Relaxed surfaces of SrGa12O19 (P63mc)

Miller indices refer to the conventional cell with roughly a = 5.9 Å, c = 23.1 Å. A slab's termination, or an adsorbate's site, needn't be the most stable one. Unless it was free, the lattice is the bulk crystal's, which may come from another functional.

A (10-10) slab (48 Ga, 76 O and 4 Sr atoms), relaxed in r2SCAN with the first 38 atoms held:
128
Lattice="5.797 0 0 0 22.8161 0 0 0 27.1142" pbc="T T F"
Sr 2.527 0.033 6.379
O 5.714 -0.002 6.594
O 3.744 2.104 7.018
O 3.698 20.742 6.996
O 0.725 3.14 7.176
O 0.682 19.709 7.178
Ga 5.427 1.453 7.836
Ga 5.357 21.381 7.821
Ga 2.52 3.07 7.912
Ga 2.467 19.823 7.924
Ga 0.044 4.854 8.028
O 0.023 6.863 8.04
O 0.024 15.977 8.02
Ga 0.038 18.008 8.022
O 2.906 7.075 8.148
O 2.906 15.743 8.15
O 1.505 0.064 8.559
O 4.224 4.498 8.831
O 4.239 18.321 8.849
O 4.566 0.021 8.932
Ga 1.4 8.022 8.872
Ga 4.413 8.009 8.868
Ga 1.387 14.842 8.857
Ga 4.432 14.859 8.852
O 1.622 4.548 8.968
O 1.617 18.286 8.951
Ga 2.899 0.169 9.65
O 2.899 2.289 9.65
Ga 2.899 5.728 9.65
O 2.899 9.117 9.65
O 0 9.152 9.606
Ga 2.899 11.577 9.65
O 0 13.709 9.605
O 2.899 13.697 9.65
Ga 2.899 17.136 9.65
O 2.899 20.525 9.65
O 0 2.301 9.695
O 0 20.56 9.693
Ga 4.362 3.256 10.47
O 1.551 6.905 10.502
O 4.267 6.869 10.475
O 4.46 11.452 10.524
O 1.541 15.945 10.53
O 4.247 15.95 10.521
Ga 4.354 19.61 10.463
Ga 1.445 3.222 10.562
O 1.356 11.45 10.573
Ga 1.454 19.646 10.564
Sr 0.04 22.789 11.11
O 2.919 4.5 11.223
O 2.912 18.33 11.222
O 0.014 4.451 11.333
Ga 0.03 10.066 11.292
Ga 5.774 12.782 11.311
Ga 0.009 6.33 11.37
Ga 2.871 8.251 11.355
Ga 2.842 14.615 11.384
Ga 5.787 16.523 11.442
O 0.007 18.408 11.361
O 2.854 0.043 11.492
O 4.353 9.155 12.071
O 1.391 2.316 12.233
O 4.379 2.358 12.198
O 1.497 9.195 12.219
O 1.415 13.723 12.209
O 4.264 13.675 12.159
O 4.348 20.541 12.168
O 1.409 20.58 12.209
O 5.749 11.448 12.795
O 2.945 7.01 12.924
Ga 2.917 1.396 12.982
Ga 5.785 3.348 13.031
Ga 2.922 5.173 12.97
Ga 2.904 17.691 12.954
Ga 5.772 19.657 13.017
O 0.043 6.937 13.105
Sr 2.946 11.339 13.113
O 2.894 15.826 13.066
Ga 2.91 21.472 13.079
O 5.755 15.884 13.214
O 4.239 0.078 13.692
Ga 4.428 8.174 13.677
O 1.653 0.085 13.782
Ga 4.264 14.534 13.821
O 1.365 18.264 13.847
O 1.375 4.578 13.856
O 4.473 4.607 13.879
Ga 1.534 8.318 13.945
Ga 1.399 14.54 13.934
O 4.432 18.239 13.88
Ga 0.03 0.545 14.327
O 3.088 9.196 14.509
O 5.793 9.268 14.582
Ga 0.039 11.314 14.647
O 2.84 13.613 14.67
O 5.686 13.612 14.692
O 0.015 2.338 14.814
Ga 0.06 5.897 14.807
Ga 0.025 17.065 14.798
O 5.795 20.528 14.753
O 2.911 20.518 14.863
O 2.934 2.462 15.131
O 1.454 6.997 15.33
O 4.524 7.07 15.398
Ga 1.473 19.449 15.423
Ga 4.34 19.441 15.446
O 1.645 11.28 15.543
O 1.374 15.887 15.499
Ga 1.581 3.641 15.562
Ga 4.296 3.64 15.575
O 4.497 15.862 15.638
O 4.465 11.183 15.847
Ga 2.901 16.609 16.064
O 0.046 4.498 16.206
Ga 4.605 9.255 16.18
O 0.017 18.427 16.179
Ga 2.959 6.721 16.29
O 2.909 18.397 16.344
O 2.947 4.807 16.394
Ga 5.308 14.189 16.465
Ga 2.424 12.691 16.667
Ga 1.839 9.899 17.015
O 3.098 8.462 17.125
O 0.867 13.477 17.383
O 3.828 13.71 17.364
O 0.131 9.46 17.486
O 2.602 11.256 17.982
Sr 5.031 11.663 18.259
